Relaxed structures: I-4 ZnGa2Te4(100) on C2/m Ga2O3(100)

1 cell of ZnGa2Te4(100) on 4 of Ga2O3(100), with [010] along [010]; the film is strained by +1.7% and −1.8% in the plane and +0.4% along its normal. The learned potential PET-MAD placed the film on the substrate, for up to three pairs of terminations. DFT then relaxed up to 6 Å on each side of the interface, with the rest of the substrate held and the rest of the film rigid, and the same atoms of each slab alone.

The interface (80 Ga, 96 O, 32 Te and 8 Zn atoms), relaxed in r2SCAN+rVV10:
216
Lattice="6.0793 0 0 0 11.6139 0 0 0 64" pbc="T T F"
O 1.518 1.219 7.417
O 4.557 1.219 7.417
O 1.52 4.522 7.435
O 4.559 4.522 7.435
O 1.518 7.026 7.417
O 4.557 7.026 7.417
O 1.52 10.329 7.435
O 4.559 10.329 7.435
Ga 3.038 5.777 7.694
Ga 6.077 5.777 7.694
Ga 3.038 11.584 7.694
Ga 6.077 11.584 7.694
Ga 1.519 2.866 8.294
Ga 4.559 2.866 8.294
Ga 1.519 8.673 8.294
Ga 4.559 8.673 8.294
O -0.001 2.855 9.356
O 3.039 2.855 9.356
O -0.001 8.661 9.356
O 3.039 8.661 9.356
O 0 5.8 9.584
O 3.04 5.8 9.584
O 0 11.607 9.584
O 3.04 11.607 9.584
Ga 1.52 5.769 10.599
Ga 4.559 5.769 10.599
Ga 1.52 11.575 10.599
Ga 4.559 11.575 10.599
Ga 3.038 2.958 11.305
Ga 6.077 2.958 11.305
Ga 3.038 8.765 11.305
Ga 6.077 8.765 11.305
O 1.518 4.153 11.44
O 4.558 4.153 11.44
O 1.518 9.96 11.44
O 4.558 9.96 11.44
O 1.519 1.573 11.509
O 4.559 1.573 11.509
O 1.519 7.38 11.509
O 4.559 7.38 11.509
O 0 2.749 13.328
O 3.04 2.749 13.328
O 0 8.556 13.328
O 3.04 8.556 13.328
O 0 0.141 13.416
O 3.04 0.141 13.416
O 0 5.948 13.416
O 3.04 5.948 13.416
Ga 1.52 1.353 13.496
Ga 4.559 1.353 13.496
Ga 1.52 7.16 13.496
Ga 4.559 7.16 13.496
Ga 0 4.341 14.304
Ga 3.04 4.341 14.304
Ga 0 10.148 14.304
Ga 3.04 10.148 14.304
O 1.52 4.299 15.343
O 4.559 4.299 15.343
O 1.52 10.106 15.343
O 4.559 10.106 15.343
O 1.52 1.485 15.427
O 4.559 1.485 15.427
O 1.52 7.292 15.427
O 4.559 7.292 15.427
Ga 0 1.442 16.465
Ga 3.04 1.442 16.465
Ga 0 7.249 16.465
Ga 3.04 7.249 16.465
Ga 1.52 4.431 17.273
Ga 4.559 4.431 17.273
Ga 1.52 10.237 17.273
Ga 4.559 10.237 17.273
O 0 3.035 17.441
O 3.04 3.035 17.441
O 0 5.643 17.353
O 3.04 5.643 17.353
O 0 8.842 17.441
O 3.04 8.842 17.441
O 0 11.45 17.353
O 3.04 11.45 17.353
O 1.52 4.206 19.27
O 4.559 4.206 19.27
O 1.52 10.013 19.27
O 4.559 10.013 19.27
O 1.52 1.599 19.358
O 4.559 1.599 19.358
Ga 0 2.811 19.438
Ga 3.04 2.811 19.438
O 1.52 7.406 19.358
O 4.559 7.406 19.358
Ga 0 8.618 19.438
Ga 3.04 8.618 19.438
Ga 1.52 5.799 20.245
Ga 4.559 5.799 20.245
Ga 1.52 11.606 20.245
Ga 4.559 11.606 20.245
O 0 5.756 21.284
O 3.04 5.756 21.284
O 0 11.563 21.284
O 3.04 11.563 21.284
O 0 2.942 21.368
O 3.04 2.942 21.368
O 0 8.749 21.368
O 3.04 8.749 21.368
Ga 1.52 2.9 22.407
Ga 4.559 2.9 22.407
Ga 1.52 8.707 22.407
Ga 4.559 8.707 22.407
Ga 0 0.081 23.215
Ga 3.04 0.081 23.215
Ga 0 5.888 23.215
Ga 3.04 5.888 23.215
O 1.52 1.293 23.294
O 4.559 1.293 23.294
O 1.52 7.1 23.294
O 4.559 7.1 23.294
O 1.52 4.492 23.383
O 4.559 4.492 23.383
O 1.52 10.299 23.383
O 4.559 10.299 23.383
O 0.003 5.666 25.207
O 3.036 5.665 25.207
O 0 11.472 25.202
O 3.04 11.471 25.201
O 0.001 3.085 25.271
O 3.041 3.086 25.271
O 0.003 8.89 25.283
O 3.036 8.888 25.283
Ga 1.52 4.282 25.393
Ga 4.561 4.283 25.393
Ga 1.52 10.088 25.395
Ga 4.559 10.082 25.393
Ga 0.001 1.47 26.111
Ga 3.042 1.47 26.108
Ga 0.01 7.276 26.132
Ga 3.028 7.273 26.133
O 1.523 1.438 27.128
O 4.56 1.439 27.13
O 4.559 7.237 27.127
O 1.518 7.239 27.166
O 1.519 4.373 27.343
O 4.562 4.37 27.339
O 1.521 10.201 27.343
O 4.558 10.205 27.337
Ga 0 4.368 28.398
Ga 3.042 4.367 28.395
Ga 3.042 10.181 28.398
Ga 6.077 10.179 28.393
Ga 1.521 1.456 29.013
Ga 4.563 1.456 29.016
Ga 4.555 7.268 29.011
Ga 1.524 7.259 29.083
O 6.062 8.522 29.233
O 0.001 0.205 29.289
O 3.041 0.209 29.293
O 0.005 2.711 29.26
O 3.042 2.717 29.276
O 3.051 6.01 29.262
O 6.062 5.998 29.304
O 3.054 8.535 29.262
Te 4.609 4.502 32.126
Te 1.34 7.726 32.159
Ga 0.066 6.025 33.554
Ga 3.459 3.545 34.141
Zn 2.781 8.403 34.114
Te 4.678 1.489 35.161
Te 1.506 10.446 35.204
Te 1.541 4.668 35.376
Te 4.635 7.235 35.438
Ga 3.088 0.167 36.819
Zn 0.046 3.029 36.811
Ga 0.051 8.904 36.796
Te 4.523 4.626 38.224
Te 1.649 7.335 38.212
Te 1.501 1.53 38.407
Te 4.711 10.434 38.389
Ga 3.097 3.081 39.806
Ga 0.053 5.98 39.808
Zn 3.098 8.882 39.805
Te 4.689 1.528 41.213
Te 1.483 10.433 41.225
Te 1.672 4.628 41.39
Te 4.541 7.337 41.407
Ga 3.092 0.173 42.809
Zn 0.059 3.075 42.806
Ga 0.057 8.888 42.806
Te 4.523 4.626 44.225
Te 1.649 7.335 44.214
Te 1.501 1.53 44.408
Te 4.711 10.434 44.391
Ga 3.097 3.081 45.807
Ga 0.053 5.98 45.809
Zn 3.098 8.882 45.806
Te 4.689 1.528 47.214
Te 1.483 10.433 47.226
Te 1.672 4.628 47.391
Te 4.541 7.337 47.409
Ga 3.092 0.173 48.81
Zn 0.059 3.075 48.807
Ga 0.057 8.888 48.808
Te 4.523 4.626 50.227
Te 1.649 7.335 50.215
Te 1.501 1.53 50.41
Te 4.711 10.434 50.392
Ga 3.107 3.092 51.814
Ga 0.067 5.965 51.802
Zn 3.103 8.845 51.803
Te 4.604 1.457 53.22
Te 1.596 10.491 53.223
Te 1.669 4.636 53.419
Te 4.546 7.293 53.444
Zn 0.442 2.597 54.522
Ga 5.766 9.333 54.462
Ga 3.055 0.248 55.063
Te 4.571 10.272 56.468
Te 1.613 1.705 56.561

The strained slab of I-4 ZnGa2Te4(100) alone (16 Ga, 32 Te and 8 Zn atoms), relaxed in r2SCAN+rVV10:
56
Lattice="6.0793 0 0 0 11.6139 0 0 0 38.4" pbc="T T F"
Te 1.511 7.555 6.953
Te 4.677 4.456 7.051
Ga 0.096 6.068 8.435
Zn 2.731 8.403 8.979
Ga 3.462 3.553 9.051
Te 4.678 1.492 10.057
Te 1.496 10.449 10.092
Te 1.549 4.688 10.278
Te 4.639 7.266 10.293
Ga 3.088 0.166 11.705
Zn 0.054 3.039 11.698
Ga 0.049 8.905 11.685
Te 4.525 4.63 13.11
Te 1.651 7.338 13.098
Te 1.503 1.534 13.293
Te 4.713 10.438 13.275
Ga 3.098 3.084 14.692
Ga 0.054 5.984 14.694
Zn 3.1 8.886 14.691
Te 4.69 1.531 16.099
Te 1.485 10.437 16.111
Te 1.673 4.631 16.276
Te 4.542 7.341 16.294
Ga 3.094 0.176 17.695
Zn 0.061 3.079 17.692
Ga 0.059 8.892 17.692
Te 4.525 4.63 19.111
Te 1.651 7.338 19.1
Te 1.503 1.534 19.294
Te 4.713 10.438 19.277
Ga 3.098 3.084 20.693
Ga 0.054 5.984 20.695
Zn 3.1 8.886 20.693
Te 4.69 1.531 22.1
Te 1.485 10.437 22.112
Te 1.673 4.631 22.277
Te 4.542 7.341 22.295
Ga 3.094 0.176 23.696
Zn 0.061 3.079 23.693
Ga 0.059 8.892 23.694
Te 4.525 4.63 25.113
Te 1.651 7.338 25.101
Te 1.503 1.534 25.296
Te 4.713 10.438 25.278
Ga 3.108 3.096 26.701
Ga 0.069 5.969 26.688
Zn 3.104 8.849 26.689
Te 4.605 1.461 28.106
Te 1.597 10.495 28.109
Te 1.671 4.64 28.305
Te 4.548 7.297 28.33
Ga 5.767 9.337 29.348
Zn 0.444 2.601 29.408
Ga 3.057 0.252 29.95
Te 1.615 1.709 31.447
Te 4.572 10.276 31.355
